Relaxed structures: Fm-3m MgO(100) on P63/mmc MoTe2(0001)

8 cells of MgO(100) on 7 of MoTe2(0001), with [01-1] along [1-100]; the film is strained by +4.9% and +3.8% in the plane and −2.1% along its normal. The learned potential PET-MAD placed the film on the substrate, for up to three pairs of terminations. DFT then relaxed up to 6 Å on each side of the interface, with the rest of the substrate held and the rest of the film rigid, and the same atoms of each slab alone.

The interface (72 Mg, 28 Mo, 72 O and 56 Te atoms), relaxed in r2SCAN+rVV10:
228
Lattice="0 6.1415 0 -12.4104 -3.0708 0 0 0 57.6" pbc="T T F"
Te -10.642 -2.047 6.591
Te -8.87 1.024 6.591
Te -5.324 1.024 6.591
Te -1.778 1.024 6.591
Te -7.097 4.094 6.591
Te -3.551 4.094 6.591
Te -0.005 4.094 6.591
Mo -8.872 -1.023 8.381
Mo -5.326 -1.023 8.381
Mo -10.644 2.048 8.381
Mo -7.099 2.048 8.381
Mo -3.553 2.048 8.381
Mo -0.007 2.048 8.381
Mo -1.78 5.119 8.381
Te -10.643 -2.047 10.175
Te -8.87 1.023 10.175
Te -5.325 1.024 10.175
Te -1.779 1.024 10.175
Te -7.098 4.094 10.175
Te -3.552 4.094 10.175
Te -0.006 4.094 10.175
Te -8.865 -1.024 13.652
Te -5.319 -1.024 13.652
Te -10.637 2.047 13.652
Te -7.092 2.047 13.652
Te -3.546 2.047 13.652
Te 0 2.047 13.652
Te -1.773 5.118 13.652
Mo -10.637 -2.047 15.448
Mo -8.865 1.024 15.448
Mo -5.319 1.024 15.448
Mo -1.773 1.024 15.448
Mo -7.092 4.094 15.448
Mo -3.546 4.094 15.448
Mo 0 4.094 15.448
Te -8.865 -1.024 17.243
Te -5.319 -1.024 17.243
Te -10.637 2.047 17.243
Te -7.092 2.047 17.243
Te -3.546 2.047 17.243
Te 0 2.047 17.243
Te -1.773 5.118 17.243
Te -10.637 -2.047 20.772
Te -8.865 1.024 20.772
Te -5.319 1.024 20.772
Te -1.773 1.024 20.772
Te -7.092 4.094 20.772
Te -3.546 4.094 20.772
Te 0 4.094 20.772
Mo -8.865 -1.024 22.567
Mo -5.319 -1.024 22.567
Mo -10.637 2.047 22.567
Mo -7.092 2.047 22.567
Mo -3.546 2.047 22.567
Mo 0 2.047 22.567
Mo -1.773 5.118 22.567
Te -10.637 -2.047 24.363
Te -8.865 1.024 24.363
Te -5.319 1.024 24.363
Te -1.773 1.024 24.363
Te -7.092 4.094 24.363
Te -3.546 4.094 24.363
Te 0 4.094 24.363
Te -8.867 -1.047 27.826
Te -5.324 -1.047 27.826
Te -10.644 2.018 27.831
Te -7.095 2.017 27.834
Te -3.547 2.018 27.831
Te 0 2.021 27.827
Te -1.78 5.091 27.827
Mo -10.636 -2.074 29.619
Mo -8.872 0.994 29.628
Mo -5.319 0.994 29.628
Mo -1.769 0.994 29.623
Mo -7.095 4.069 29.618
Mo -3.554 4.067 29.619
Mo -0.011 4.065 29.623
Te -12.4 -1.052 31.412
Te -8.863 -1.056 31.412
Te -5.327 -1.056 31.412
Te -10.655 2.024 31.411
Te -7.095 2.026 31.412
Te -3.535 2.024 31.412
Te -1.79 5.09 31.412
Mg -11.743 -1.09 34.623
Mg -8.638 -1.091 34.621
Mg -5.534 -1.091 34.621
O -10.188 0.447 34.585
O -7.086 0.447 34.586
O -3.985 0.447 34.585
O -0.88 0.446 34.584
Mg -11.735 1.981 34.63
Mg -8.635 1.981 34.639
Mg -5.538 1.981 34.639
Mg -2.437 1.981 34.63
O -10.187 3.517 34.587
O -7.086 3.517 34.59
O -3.986 3.517 34.587
O -0.882 3.517 34.584
Mg -2.429 5.051 34.623
O -11.74 -1.09 36.663
O -8.637 -1.09 36.664
O -5.535 -1.09 36.664
Mg -10.189 0.443 36.659
Mg -7.086 0.442 36.661
Mg -3.983 0.443 36.659
Mg -0.881 0.445 36.658
O -11.74 1.98 36.664
O -8.637 1.98 36.667
O -5.535 1.98 36.667
O -2.432 1.98 36.664
Mg -10.189 3.518 36.66
Mg -7.086 3.519 36.661
Mg -3.983 3.518 36.66
Mg -0.881 3.516 36.658
O -2.432 5.051 36.663
Mg -11.74 -1.091 38.716
Mg -8.637 -1.091 38.717
Mg -5.534 -1.091 38.717
O -10.189 0.444 38.713
O -7.086 0.444 38.714
O -3.983 0.444 38.713
O -0.881 0.444 38.713
Mg -11.739 1.98 38.716
Mg -8.637 1.98 38.717
Mg -5.534 1.98 38.717
Mg -2.432 1.98 38.716
O -10.189 3.515 38.713
O -7.086 3.515 38.714
O -3.983 3.515 38.713
O -0.881 3.515 38.713
Mg -2.431 5.05 38.716
O -11.739 -1.092 40.768
O -8.637 -1.091 40.768
O -5.534 -1.091 40.768
Mg -10.188 0.444 40.768
Mg -7.085 0.444 40.768
Mg -3.983 0.444 40.768
Mg -0.88 0.444 40.768
O -11.739 1.979 40.768
O -8.637 1.979 40.768
O -5.534 1.979 40.768
O -2.432 1.979 40.768
Mg -10.188 3.515 40.768
Mg -7.085 3.515 40.768
Mg -3.983 3.515 40.768
Mg -0.88 3.515 40.768
O -2.432 5.05 40.768
Mg -11.739 -1.092 42.817
Mg -8.637 -1.091 42.817
Mg -5.534 -1.091 42.817
O -10.188 0.444 42.817
O -7.085 0.444 42.817
O -3.983 0.444 42.817
O -0.88 0.444 42.817
Mg -11.739 1.979 42.817
Mg -8.637 1.979 42.817
Mg -5.534 1.979 42.817
Mg -2.432 1.979 42.817
O -10.188 3.515 42.817
O -7.085 3.515 42.817
O -3.983 3.515 42.817
O -0.88 3.515 42.817
Mg -2.432 5.05 42.817
O -11.739 -1.092 44.866
O -8.637 -1.091 44.866
O -5.534 -1.091 44.866
Mg -10.188 0.444 44.866
Mg -7.085 0.444 44.866
Mg -3.983 0.444 44.866
Mg -0.88 0.444 44.866
O -11.739 1.979 44.866
O -8.637 1.979 44.866
O -5.534 1.979 44.866
O -2.432 1.979 44.866
Mg -10.188 3.515 44.866
Mg -7.085 3.515 44.866
Mg -3.983 3.515 44.866
Mg -0.88 3.515 44.866
O -2.432 5.05 44.866
Mg -11.744 -1.092 46.92
Mg -8.641 -1.092 46.92
Mg -5.539 -1.092 46.92
O -10.189 0.443 46.907
O -7.087 0.443 46.907
O -3.984 0.443 46.907
O -0.882 0.443 46.907
Mg -11.744 1.979 46.92
Mg -8.641 1.979 46.92
Mg -5.539 1.979 46.92
Mg -2.436 1.979 46.92
O -10.189 3.514 46.907
O -7.087 3.514 46.907
O -3.984 3.514 46.907
O -0.882 3.514 46.907
Mg -2.436 5.05 46.92
O -11.742 -1.093 48.956
O -8.64 -1.093 48.956
O -5.537 -1.093 48.956
Mg -10.188 0.446 48.974
Mg -7.085 0.446 48.974
Mg -3.983 0.446 48.974
Mg -0.88 0.446 48.974
O -11.742 1.978 48.956
O -8.64 1.978 48.956
O -5.537 1.978 48.956
O -2.435 1.978 48.956
Mg -10.188 3.516 48.974
Mg -7.085 3.516 48.974
Mg -3.983 3.516 48.974
Mg -0.88 3.516 48.974
O -2.435 5.049 48.956
Mg -11.741 -1.091 51.014
Mg -8.638 -1.091 51.014
Mg -5.536 -1.091 51.014
O -10.189 0.443 51.04
O -7.087 0.443 51.04
O -3.984 0.443 51.04
O -0.882 0.443 51.04
Mg -11.741 1.98 51.014
Mg -8.638 1.979 51.014
Mg -5.536 1.979 51.014
Mg -2.433 1.98 51.014
O -10.189 3.514 51.04
O -7.087 3.514 51.04
O -3.984 3.514 51.04
O -0.882 3.514 51.04
Mg -2.433 5.05 51.014

The strained slab of Fm-3m MgO(100) alone (72 Mg and 72 O atoms), relaxed in r2SCAN+rVV10:
144
Lattice="0 6.1415 0 -12.4104 -3.0708 0 0 0 30.24" pbc="T T F"
Mg -11.738 -1.101 6.934
Mg -8.635 -1.101 6.934
Mg -5.532 -1.101 6.934
O -10.186 0.434 6.886
O -7.083 0.434 6.886
O -3.98 0.434 6.886
O -0.878 0.434 6.886
Mg -11.738 1.969 6.934
Mg -8.635 1.97 6.934
Mg -5.533 1.97 6.934
Mg -2.43 1.969 6.934
O -10.186 3.505 6.886
O -7.083 3.505 6.886
O -3.981 3.505 6.886
O -0.878 3.505 6.886
Mg -2.429 5.04 6.934
O -11.737 -1.101 8.969
O -8.634 -1.101 8.969
O -5.532 -1.101 8.969
Mg -10.186 0.434 8.961
Mg -7.083 0.434 8.961
Mg -3.981 0.434 8.961
Mg -0.878 0.434 8.961
O -11.737 1.97 8.969
O -8.634 1.97 8.969
O -5.532 1.97 8.969
O -2.429 1.969 8.969
Mg -10.186 3.505 8.961
Mg -7.084 3.505 8.961
Mg -3.981 3.505 8.961
Mg -0.878 3.505 8.961
O -2.429 5.04 8.969
Mg -11.737 -1.101 11.02
Mg -8.635 -1.101 11.02
Mg -5.532 -1.101 11.02
O -10.185 0.434 11.017
O -7.083 0.434 11.017
O -3.98 0.434 11.017
O -0.878 0.434 11.017
Mg -11.737 1.97 11.02
Mg -8.634 1.97 11.02
Mg -5.532 1.97 11.02
Mg -2.429 1.97 11.02
O -10.185 3.505 11.017
O -7.083 3.505 11.017
O -3.98 3.505 11.017
O -0.878 3.505 11.017
Mg -2.429 5.04 11.02
O -11.736 -1.101 13.071
O -8.634 -1.101 13.071
O -5.531 -1.101 13.071
Mg -10.185 0.434 13.071
Mg -7.082 0.434 13.071
Mg -3.98 0.434 13.071
Mg -0.877 0.434 13.071
O -11.736 1.97 13.071
O -8.634 1.97 13.071
O -5.531 1.97 13.071
O -2.429 1.97 13.071
Mg -10.185 3.505 13.071
Mg -7.082 3.505 13.071
Mg -3.98 3.505 13.071
Mg -0.877 3.505 13.071
O -2.429 5.04 13.071
Mg -11.736 -1.101 15.12
Mg -8.634 -1.101 15.12
Mg -5.531 -1.101 15.12
O -10.185 0.434 15.12
O -7.082 0.434 15.12
O -3.98 0.434 15.12
O -0.877 0.434 15.12
Mg -11.736 1.97 15.12
Mg -8.634 1.97 15.12
Mg -5.531 1.97 15.12
Mg -2.429 1.97 15.12
O -10.185 3.505 15.12
O -7.082 3.505 15.12
O -3.98 3.505 15.12
O -0.877 3.505 15.12
Mg -2.429 5.04 15.12
O -11.736 -1.101 17.169
O -8.634 -1.101 17.169
O -5.531 -1.101 17.169
Mg -10.185 0.434 17.169
Mg -7.082 0.434 17.169
Mg -3.98 0.434 17.169
Mg -0.877 0.434 17.169
O -11.736 1.97 17.169
O -8.634 1.97 17.169
O -5.531 1.97 17.169
O -2.429 1.97 17.169
Mg -10.185 3.505 17.169
Mg -7.082 3.505 17.169
Mg -3.98 3.505 17.169
Mg -0.877 3.505 17.169
O -2.429 5.04 17.169
Mg -11.741 -1.101 19.223
Mg -8.638 -1.101 19.223
Mg -5.536 -1.101 19.223
O -10.186 0.433 19.21
O -7.084 0.433 19.21
O -3.981 0.433 19.21
O -0.879 0.433 19.21
Mg -11.741 1.97 19.223
Mg -8.638 1.969 19.223
Mg -5.536 1.97 19.223
Mg -2.433 1.97 19.223
O -10.186 3.504 19.21
O -7.084 3.504 19.21
O -3.981 3.504 19.21
O -0.879 3.504 19.21
Mg -2.433 5.04 19.223
O -11.739 -1.102 21.259
O -8.637 -1.102 21.259
O -5.534 -1.102 21.259
Mg -10.185 0.436 21.277
Mg -7.082 0.436 21.277
Mg -3.98 0.436 21.277
Mg -0.877 0.436 21.277
O -11.739 1.968 21.259
O -8.637 1.968 21.259
O -5.534 1.968 21.259
O -2.432 1.968 21.259
Mg -10.185 3.507 21.277
Mg -7.082 3.507 21.277
Mg -3.98 3.507 21.277
Mg -0.877 3.507 21.277
O -2.432 5.039 21.259
Mg -11.738 -1.101 23.317
Mg -8.635 -1.101 23.317
Mg -5.533 -1.101 23.317
O -10.186 0.434 23.343
O -7.084 0.434 23.343
O -3.981 0.434 23.343
O -0.879 0.434 23.343
Mg -11.738 1.97 23.317
Mg -8.635 1.97 23.317
Mg -5.533 1.97 23.317
Mg -2.43 1.97 23.317
O -10.186 3.504 23.343
O -7.084 3.504 23.343
O -3.981 3.504 23.343
O -0.879 3.504 23.343
Mg -2.43 5.041 23.317
